Relaxed structures: Hg0.6875Cd0.3125Te/Hg0.375Cd0.625Se0.25Te0.75 on CdTe(001)

Each layer is strained to the substrate's lattice, and an alloy is one quasirandom cell.

Bulk Hg0.375Cd0.625Se0.25Te0.75, strained in its (001) plane (10 Cd, 6 Hg, 4 Se and 12 Te atoms), relaxed in r2SCAN+rVV10:
32
Lattice="9.232 0 0 0 9.232 0 0 0 12.5658" pbc="T T T"
Cd 4.613 4.736 0.616
Hg 0.007 4.632 0.745
Hg 4.615 9.176 0.729
Hg 9.222 9.218 0.832
Te 2.357 4.648 2.346
Te 6.879 4.647 2.331
Te 2.336 9.194 2.39
Te 6.887 9.195 2.394
Cd 2.333 2.312 3.935
Cd 6.9 2.321 3.932
Cd 2.419 6.914 4.045
Cd 6.812 6.904 4.04
Te 0 2.298 5.545
Te 9.23 6.924 5.523
Te 4.617 2.273 5.578
Se 4.616 6.967 5.572
Cd 4.596 4.712 6.996
Cd 0.011 4.629 7.137
Cd 4.622 9.146 7.171
Hg 9.207 9.204 7.171
Te 6.879 4.636 8.646
Se 2.334 9.185 8.6
Se 6.892 9.198 8.616
Te 2.346 4.647 8.684
Cd 2.317 2.169 10.073
Hg 6.909 2.206 10.124
Cd 2.415 7.049 10.203
Hg 6.868 7.005 10.196
Te 0.01 2.269 11.724
Te 4.595 2.287 11.727
Te 0.016 6.965 11.715
Se 4.617 6.974 11.717

A superlattice of the two layers (21 Cd, 27 Hg, 5 Se and 43 Te atoms), relaxed in r2SCAN:
96
Lattice="9.232 0 0 0 9.232 0 0 0 38.4903" pbc="T T T"
Cd 4.617 9.129 0.801
Hg 9.23 0 0.851
Hg 4.616 4.647 0.865
Hg 9.231 4.616 0.869
Te 2.31 4.63 2.487
Te 6.921 4.63 2.487
Te 2.324 9.217 2.456
Te 6.907 9.218 2.459
Hg 2.325 2.297 4.086
Hg 6.907 2.298 4.087
Hg 2.305 6.934 4.119
Hg 6.926 6.934 4.12
Te 0 2.304 5.707
Te 4.616 2.307 5.744
Te 0 6.929 5.747
Te 4.615 6.923 5.75
Hg 0 0.013 7.364
Hg 4.618 0 7.373
Hg 0.002 4.604 7.354
Cd 4.618 4.612 7.368
Te 6.927 0.002 9.008
Te 2.311 4.62 8.993
Te 6.922 4.617 8.995
Te 2.306 9.228 9.002
Hg 2.313 2.309 10.623
Cd 6.921 2.315 10.62
Cd 2.309 6.92 10.63
Cd 6.922 6.921 10.625
Te 9.229 2.311 12.24
Te -0.001 6.927 12.246
Te 4.623 2.305 12.258
Te 4.617 6.93 12.257
Cd 4.615 0.001 13.89
Hg 9.23 0.007 13.878
Hg 0.001 4.615 13.875
Hg 4.617 4.615 13.892
Te 2.304 0.014 15.512
Te 6.926 0.014 15.515
Te 2.301 4.609 15.512
Te 6.932 4.609 15.514
Hg 2.285 6.925 17.124
Hg 6.948 6.925 17.126
Hg 2.294 2.312 17.165
Hg 6.938 2.314 17.167
Te 4.616 6.925 18.74
Te 0 2.311 18.82
Te 4.616 2.323 18.774
Te 0.001 6.926 18.779
Hg 0.004 4.639 20.438
Cd 4.615 4.637 20.389
Hg 4.617 9.227 20.375
Hg 9.226 9.215 20.439
Te 2.329 9.212 22.027
Te 6.901 9.212 22.036
Te 2.335 4.639 22.058
Te 6.898 4.639 22.053
Cd 2.315 2.295 23.625
Cd 6.921 2.302 23.628
Cd 2.419 6.941 23.701
Cd 6.814 6.932 23.703
Te 0.003 2.295 25.247
Te 4.617 2.265 25.241
Te 0.001 6.938 25.186
Se 4.616 6.977 25.228
Cd 4.596 4.716 26.646
Cd 0.011 4.646 26.805
Cd 4.619 9.144 26.838
Hg 9.204 9.2 26.85
Te 6.875 4.638 28.301
Te 2.351 4.651 28.341
Se 2.337 9.186 28.266
Se 6.886 9.198 28.282
Cd 2.317 2.173 29.731
Hg 6.911 2.209 29.785
Hg 6.866 7.003 29.852
Cd 2.415 7.05 29.86
Te 0.011 2.265 31.38
Te 4.595 2.281 31.38
Te 0.015 6.974 31.364
Se 4.616 6.981 31.367
Cd 4.612 4.737 32.814
Hg 0.006 4.638 32.947
Hg 4.613 9.174 32.956
Hg 9.222 9.219 33.06
Te 2.358 4.659 34.532
Te 6.875 4.66 34.517
Te 2.338 9.183 34.625
Te 6.883 9.184 34.625
Cd 2.332 2.334 36.118
Cd 6.896 2.342 36.111
Cd 2.433 6.887 36.272
Cd 6.797 6.882 36.265
Te 9.229 2.319 37.71
Te 9.229 6.913 37.73
Te 4.616 2.301 37.766
Se 4.617 6.899 37.804
